Relaxed structures: Nb3Hf on amorphous SiO2

The learned potential PET-MAD made the oxide and the electrode by melting and quenching. DFT then relaxed the atoms toward forces of 0.1 eV/Å.

A periodic stack of oxide and electrode (Hf16Nb48O68Si34), relaxed in r2SCAN:
166
Lattice="10.5 0 0 0 10.5 0 0 0 25.2122" pbc="T T T"
Si 6.356 4.744 0.294
O 5.178 9.383 0.293
Si 3.868 10.381 0.394
O 8.761 2.518 0.532
O 7.785 9.756 0.478
Si 3.53 5.806 0.578
O 2.606 9.436 0.741
O 2.639 4.483 0.934
O 5.035 5.392 0.889
Si 10.471 7.026 0.881
O 8.866 7.073 1.035
O 0.309 5.473 1.146
O 3.904 1.085 1.466
O 7.473 4.741 1.489
O 0.598 2.851 1.563
O 3.107 6.987 1.59
Si 1.25 4.327 1.765
Si 9.626 2.232 1.894
O 0.749 8.005 1.924
Si 2.335 8.367 1.913
O 9.609 0.584 2.019
Si 8.161 10.315 1.973
Si 8.029 6.146 2.074
O 7.117 0.969 2.392
O 6.735 7.006 2.535
O 5.461 2.915 2.717
Si 4.17 1.881 2.831
O 8.031 9.182 3.124
O 9.09 2.899 3.279
O 2.9 9.055 3.273
O 1.393 4.567 3.376
O 9.024 5.957 3.356
Si 6.348 1.778 3.544
O 2.871 2.535 3.469
Si 6.909 8.135 3.679
O 4.968 0.958 3.95
O 5.512 8.836 4.006
Si 2.264 3.693 4.439
Si 3.958 8.617 4.439
O 3.754 7.034 4.631
O 7.208 2.168 4.848
Si 8.711 2.977 4.938
Si 8.59 6.102 4.911
O 7.518 7.354 4.985
O 7.894 4.622 5.217
O 3.292 4.692 5.194
O 1.523 2.873 5.631
Si 2.692 6.291 5.653
O 3.675 9.373 5.84
Nb 0.689 0.859 5.923
O 9.67 6.485 6.035
Nb 10.292 3.064 7.06
Nb 2.057 9.688 7.23
Hf 7.147 4.412 7.282
Nb 0.901 6.691 7.343
Nb 9.303 0.112 7.449
Nb 5.997 1.472 7.527
Nb 2.863 2.288 7.453
Nb 3.951 5.059 7.523
Nb 5.045 9.24 7.499
Nb 8.53 7.512 7.665
Hf 6.048 6.729 8.832
Nb 1.863 4.515 8.943
Nb 3.188 7.639 8.893
Hf 0.798 1.323 9.098
Nb 5.142 3.42 9.146
Nb 9.358 5.376 9.058
Nb 4.045 0.347 9.164
Hf 8.268 2.378 9.158
Nb 10.417 8.7 9.177
Hf 7.357 9.854 9.229
Hf 1.076 6.655 10.652
Hf 3.032 2.472 10.75
Nb 10.343 3.578 10.848
Nb 4.081 5.63 10.763
Nb 8.31 7.684 10.774
Hf 7.185 4.705 10.851
Hf 5.095 8.699 10.86
Nb 2.11 9.679 10.867
Nb 9.379 0.351 11.038
Nb 6.119 1.489 10.955
Nb 1.02 1.357 12.463
Nb 4.171 0.369 12.604
Nb 5.164 3.604 12.625
Nb 7.344 9.884 12.649
Nb 8.335 2.574 12.677
Hf 2.013 4.666 12.675
Hf 9.426 5.732 12.733
Nb 3.087 7.676 12.746
Nb 6.263 6.766 12.85
Hf 0.001 8.771 12.769
Nb 3.187 2.531 14.151
Nb 6.422 1.546 14.27
Nb 4.299 5.763 14.324
Nb 2.133 9.944 14.338
Hf 9.464 0.579 14.424
Nb 10.441 3.566 14.361
Nb 7.32 4.745 14.407
Nb 5.3 8.917 14.445
Nb 1.093 6.637 14.537
Nb 8.346 7.896 14.512
Nb 4.277 0.66 15.767
Nb 8.337 2.812 15.799
Nb 5.237 3.728 15.846
Nb 9.441 5.774 15.816
Nb 1.236 1.712 15.899
Nb 2.342 4.685 15.867
Hf 0.113 8.773 16.038
Nb 6.413 7.203 16.124
Nb 3.216 7.926 16.108
Nb 7.425 10.081 16.187
Nb 3.374 2.631 17.254
Hf 2.285 10.209 17.51
Hf 5.297 9.426 17.795
O 6.97 0.151 18.368
O 9.068 1.383 19.316
Si 7.497 1.014 19.621
Si 6.637 7.812 19.578
O 1.381 1.354 19.667
O 6.618 2.38 19.848
O 4.013 2.125 19.92
O 6.294 6.257 19.92
Si 10.328 1.563 20.289
O 1.142 5.256 20.298
O 5.59 8.897 20.529
Si 2.659 1.65 20.691
Si 5.325 2.737 20.746
O 7.835 8.197 20.759
O 10.226 3.061 20.921
O 5.045 4.304 20.919
O 7.373 0.275 21.07
Si 6.001 5.544 21.322
O 10.285 0.45 21.433
Si 0.977 3.98 21.352
O 3.051 0.339 21.526
Si 6.874 9.295 21.521
O 2.195 2.921 21.578
Si 1.358 6.254 21.604
O 2.907 6.615 21.66
O 0.511 7.585 21.922
O 7.354 4.931 21.987
O 5.386 2.153 22.269
O 5.322 6.563 22.396
O 0.961 5.001 22.632
Si 3.863 7.067 22.873
Si 10.432 0.147 23.002
O 3.683 8.674 22.991
Si 2.939 10.104 22.968
O 8.862 6.789 23.057
O 7.83 2.214 23.198
Si 10.053 7.828 23.228
O 6.679 9.254 23.159
Si 8.151 5.393 23.324
O 9.484 9.357 23.287
O 1.376 10.023 23.31
Si 6.275 2.216 23.625
O 10.221 1.551 23.8
O 9.191 4.231 23.818
O 3.579 0.512 24.136
Si 9.056 2.643 24.158
O 3.425 6.337 24.255
O 7.037 5.736 24.434
O 6.132 0.921 24.531
O 0.366 7.485 24.591
O 5.961 3.425 24.653
Si 6.507 9.87 24.676

A periodic stack of oxide and electrode (Hf16Nb48O68Si34), relaxed in r2SCAN:
166
Lattice="10.5 0 0 0 10.5 0 0 0 27.1011" pbc="T T T"
O 7.233 6.97 0.272
O 2.361 6.838 0.376
O 5.662 4.731 0.642
Si 3.604 7.853 0.615
Si 5.357 3.197 1.078
O 8.072 9.402 1.063
O 9.455 3.437 1.235
Si 6.18 6.161 1.215
O 6.82 2.529 1.337
O 4.861 7.1 1.3
Si 0.303 4.341 1.377
O 3.276 9.114 1.563
O 1.649 3.534 1.739
O 2.478 1.115 1.953
Si 8.286 2.645 2.04
O 8.85 1.145 2.271
O 4.261 3.121 2.3
Si 2.706 2.619 2.522
O 0.066 5.481 2.517
Si 8.271 10.143 2.467
O 6.955 5.847 2.617
Si 2.661 10.153 2.613
O 1.31 9.507 3.156
O 9.246 9.178 3.301
O 8.02 3.469 3.407
O 6.918 10.323 3.363
Si 7.558 4.957 3.848
O 3.656 10.462 3.854
O 2.319 2.708 4.1
Si 10.455 5.845 4.103
Si 0.126 8.989 4.107
O 4.476 6.668 4.273
O 0.326 7.401 4.397
O 8.876 5.644 4.511
O 6.314 4.75 4.887
O 0.992 4.882 4.922
Si 6.754 9.978 4.936
O 6.283 8.433 5.028
Si 2.156 3.796 5.298
Si 4.896 5.408 5.258
O 3.645 4.462 5.421
Si 4.889 7.759 5.421
O 0.109 9.968 5.4
Si 3.921 10.415 5.427
O 5.521 0.343 5.613
O 3.782 8.839 5.839
O 8.062 10.177 5.787
Si 9.498 0.139 6.404
O 3.233 0.918 6.452
O 5.149 6.526 6.521
O 9.39 1.709 6.685
O 1.93 3.144 6.758
Si 2.123 1.645 7.72
O 9.666 9.833 7.822
Hf 5.061 1.144 7.9
Nb 8.595 2.559 8.399
Nb 5.867 3.618 8.723
Nb 2.953 4.224 8.687
Nb 9.492 5.637 8.718
Hf 5.392 6.341 8.739
Nb 10.408 8.172 9.011
Nb 0.339 0.57 9.286
Nb 7.995 10.177 9.256
Nb 5.142 9.437 9.617
Nb 0.329 3.642 9.946
Nb 2.546 6.574 9.862
Nb 3.235 1.909 10.086
Nb 7.85 7.646 10.206
Nb 2.237 9.279 10.391
Nb 6.004 1.748 10.53
Nb 7.715 4.82 10.617
Nb 8.791 1.705 11.024
Nb 4.752 4.557 11.079
Nb 0.015 6.468 11.232
Hf 5.158 7.398 11.536
Nb 1.095 1.541 11.779
Nb 2.032 4.555 11.841
Hf 9.991 9.358 11.756
Nb 7.044 9.949 11.855
Hf 4.199 10.283 12.359
Nb 9.516 3.927 12.578
Nb 8.24 6.88 12.936
Hf 2.378 7.628 12.943
Hf 3.873 2.645 13.055
Hf 6.841 2.46 13.164
Nb 6.199 5.363 13.537
Nb 9.393 1.236 13.746
Nb 1.79 0.081 13.808
Nb 1.082 3.119 14.237
Nb 3.489 5.244 14.227
Nb 0.374 5.643 14.414
Nb 5.147 8.064 14.389
Hf 7.747 9.441 14.496
Nb 10.344 8.21 14.75
Nb 5.439 0.737 14.959
Nb 8.464 4.075 15.153
Nb 5.415 3.717 15.789
Nb 7.576 6.712 15.797
Nb 2.282 7.275 15.893
Nb 0.199 0.473 15.977
Hf 2.928 2.191 16.011
Nb 3.356 9.816 16.047
Nb 7.736 1.454 16.426
Nb 10.424 3.004 16.889
Nb 2.181 4.742 16.851
Nb 4.825 6.478 16.908
Hf 6.092 9.214 17.04
Hf 9.958 6.012 17.297
Nb 8.84 8.83 17.323
Nb 0.992 8.998 17.597
Nb 7.386 4.083 17.713
Hf 5.241 1.584 17.791
Nb 9.406 0.751 18.344
Hf 4.578 4.326 18.55
Hf 1.82 1.189 18.57
Nb 3.519 8.916 18.642
Nb 2.154 6.765 18.717
Hf 7.153 6.836 18.666
O 8.867 5.229 19.084
Si 10.03 8.236 19.531
O 2.966 0.014 20.19
O 0.206 6.734 20.224
Si 9.727 5.458 20.454
O 1.369 1.874 20.722
O 0.234 4.276 20.89
O 9.745 8.972 21.019
Si 2.257 0.641 21.471
Si 0.399 2.868 21.603
O 8.634 5.733 21.615
O 9.461 2.188 21.754
O 1.187 10.256 22.318
Si 10.236 9.5 22.435
O 3.2 1.494 22.499
O 6.963 1.813 22.475
O 6.557 6.867 22.684
Si 8.533 1.466 22.862
O 3.724 6.758 22.855
Si 7.786 5.83 22.975
O 9.071 10.481 23.031
O 1.123 2.979 23.061
O 3.469 4.15 23.149
O 7.098 4.421 23.337
Si 2.693 2.745 23.42
Si 5.198 7.137 23.513
O 10.316 8.342 23.548
Si 6.929 2.881 23.747
Si 3.538 5.541 23.978
O 5.252 8.658 24.025
O 8.733 6.345 24.186
O 8.393 2.309 24.284
O 5.643 2.691 24.671
O 4.987 5.958 24.675
Si 9.642 7.561 24.781
O 3.011 2.385 24.962
O 2.369 5.572 25.085
O 4.561 0.343 25.286
Si 4.476 1.925 25.491
Si 5.001 9.323 25.476
O 0.379 7.113 25.692
O 8.706 8.458 25.746
O 3.885 8.446 26.236
Si 1.464 6.125 26.321
O 6.329 9.284 26.358
Si 7.606 8.494 26.921
O 4.631 2.352 27.021
O 0.607 4.962 27.027

A periodic stack of oxide and electrode (Hf16Nb48O68Si34), relaxed in r2SCAN:
166
Lattice="10.5 0 0 0 10.5 0 0 0 27.2168" pbc="T T T"
O 4.498 2.039 0.14
O 4.983 9.077 0.147
Si 8.929 8.102 1.103
O 7.372 8.552 1.148
O 2.302 1.249 1.304
O 6.21 0.533 1.433
Si 6.011 9.401 1.367
Si 5.362 1.905 1.504
O 9.352 6.648 1.726
O 6.03 3.389 1.873
O 9.764 9.046 2.093
O 0.049 0.855 2.388
O 1.463 6.136 2.391
O 3.614 4.627 2.544
Si 1.528 1.388 2.696
O 4.354 2.07 2.82
O 5.402 8.94 2.784
Si 10.42 6.259 2.895
Si 4.814 3.651 2.986
Si 9.76 10.21 3.19
Si 2.766 5.792 3.304
O 1.187 2.849 3.372
O 3.763 7.051 3.399
O 8.232 0.19 3.46
O 9.931 4.83 3.466
O 2.277 0.44 3.794
Si 4.992 7.916 3.954
O 10.497 7.332 4.131
Si 10.393 3.461 4.176
O 9.059 2.554 4.295
O 6.244 6.991 4.449
O 5.236 4.131 4.464
O 6.522 1.62 4.644
Si 8.113 1.279 4.654
O 10.371 10.008 4.672
O 2.29 5.367 4.794
O 4.574 8.718 5.265
Si 2.469 0.752 5.364
O 3.754 1.766 5.401
Si 5.328 1.587 5.729
O 0.389 3.82 5.707
O 8.521 7.194 5.728
Si 10.1 7.439 5.691
Si 7.006 6.745 5.861
O 1.044 1.269 5.993
Si 5.562 4.362 6.026
O 8.655 0.691 6.083
O 7.062 5.08 6.076
Si 1.56 4.997 6.235
Si 10.194 0.024 6.362
O 2.842 10.042 6.404
O 0.403 6.255 6.47
O 5.463 0.228 6.588
O 5.703 2.864 6.675
O 10.351 8.758 6.665
Si 4.381 9.364 6.739
O 4.505 5.146 6.928
O 6.317 7.285 7.193
Hf 0.803 2.674 7.734
Hf 8.477 4.603 8.122
Nb 2.888 4.575 8.489
Nb 5.389 0.538 8.801
Nb 5.511 5.792 8.778
Nb 0.604 5.859 8.768
Hf 0.193 8.585 8.847
Nb 2.791 10.036 8.797
Nb 5.779 8.432 8.936
Nb 8.412 2.029 9.024
Nb 5.861 3.255 8.997
Nb 0.148 0.686 9.547
Hf 3.115 7.267 9.92
Nb 8.531 6.907 10.107
Hf 2.942 2.086 10.215
Nb 10.469 3.56 10.352
Nb 7.491 9.972 10.361
Nb 7.598 4.46 10.932
Nb 6.088 1.966 11.192
Nb 4.691 4.62 11.426
Nb 5.985 7.247 11.36
Nb 4.505 9.787 11.361
Nb 0.625 6.753 11.523
Nb 1.882 9.752 11.452
Nb 9.809 9.269 11.6
Nb 8.737 1.604 11.916
Nb 2.085 4.464 12.142
Nb 0.858 1.53 12.752
Nb 8.932 6.429 12.875
Hf 3.188 7.357 12.922
Nb 3.864 2.321 13.011
Nb 7.613 8.884 13.08
Nb 10.058 3.858 13.247
Nb 6.148 0.603 13.487
Nb 6.567 6.003 13.669
Hf 6.985 3.346 13.752
Hf 0.364 8.445 14.17
Hf 3.129 10.455 14.246
Nb 4.117 5.022 14.309
Nb 8.925 0.421 14.508
Nb 5.289 8.246 14.554
Nb 1.307 5.785 14.898
Hf 2.032 2.838 15.406
Nb 9.147 5.508 15.71
Nb 4.75 2.574 15.818
Nb 8.06 8.058 15.81
Nb 9.778 2.776 15.93
Nb 2.848 7.945 15.9
Nb 0.801 0.036 16.001
Nb 6.045 10.21 16.078
Nb 6.425 5.26 16.296
Nb 7.305 2.108 16.444
Nb 3.456 5.184 16.905
Hf 3.313 0.209 17.288
Hf 0.362 7.84 17.349
Nb 9.024 10.23 17.277
Hf 5.466 7.826 17.53
Hf 0.744 4.657 17.702
Nb 8.252 6.568 18.005
Nb 0.744 1.669 18.126
Nb 3.13 2.798 18.34
Hf 8.426 3.64 18.399
Nb 5.554 4.185 18.392
Hf 5.943 1.228 18.729
Si 10.121 9.554 19.826
O 10.423 0.731 20.245
O 6.849 0.427 20.29
O 0.968 8.933 20.629
O 6.283 8.372 20.666
O 8.837 9.214 20.846
O 2.106 6.66 21.129
Si 7.294 9.635 21.114
O 4.696 6.233 21.2
O 3.675 8.686 21.291
Si 2.095 8.243 21.531
O 0.504 2.85 21.581
Si 5.043 7.809 21.552
O 2.754 4.242 21.729
Si 0.061 1.301 21.759
Si 3.261 5.772 21.846
Si 1.39 3.82 22.525
O 7.05 9.867 22.716
O 1.007 0.422 22.804
O 9.271 1.117 22.787
O 0.526 5.113 23.034
O 5.49 7.882 23.115
O 1.877 8.287 23.163
O 3.376 6.182 23.424
O 1.814 3.003 23.848
Si 10.265 0.393 23.92
Si 6.373 9 23.897
Si 2.583 7.321 24.284
O 9.862 9.444 24.505
Si 0.246 5.613 24.576
O 9.511 6.672 24.614
O 7.514 8.332 24.832
O 5.385 9.854 24.866
O 0.048 1.472 25.115
O 1.49 6.488 25.141
Si 0.972 2.818 25.221
Si 9.085 8.155 25.168
O 0.117 4.21 25.431
O 3.456 8.156 25.352
Si 4.246 9.435 25.957
O 3.165 0.127 26.219
O 2.076 2.591 26.362
O 9.366 8.181 26.764
Si 2.995 1.491 27.091
